Relaxed structures from a DFT study of gaseous Sn(SH)3; name: tris(sulfanyl)tin

They can include metastable forms and fragments. An ion may have rearranged or come apart. Learned potentials proposed many of the starting structures.

The neutral form of Sn(SH)3 (3 H, 3 S and 1 Sn atoms, doublet), relaxed in ωB97X-D3(BJ):
7
pbc="F F F"
Sn 0.243 0.317 0.319
S -1.66 1.355 -0.705
H -0.932 2.352 -1.229
S -0.567 -1.654 1.418
H -1.264 -0.955 2.325
S 1.636 -0.441 -1.478
H 2.544 -0.974 -0.649

The cation of Sn(SH)3 (3 H, 3 S and 1 Sn atoms, charge +1, singlet), relaxed in ωB97X-D3(BJ):
7
pbc="F F F"
Sn 0 0.001 0.002
S -1.615 1.611 -0.309
H -0.934 2.206 -1.304
S -0.277 -1.614 1.619
H -1.47 -1.123 2
S 1.894 0.004 -1.307
H 2.402 -1.084 -0.701

The anion of Sn(SH)3 (3 H, 3 S and 1 Sn atoms, charge -1, singlet), relaxed in ωB97X-D3(BJ):
7
pbc="F F F"
Sn 0.482 -0.447 -1.322
S -0.969 -1.891 0.144
H -1.093 -0.967 1.104
S -0.999 1.566 -1.52
H -1.121 1.749 -0.199
S 1.673 0.587 0.637
H 2.026 -0.597 1.156
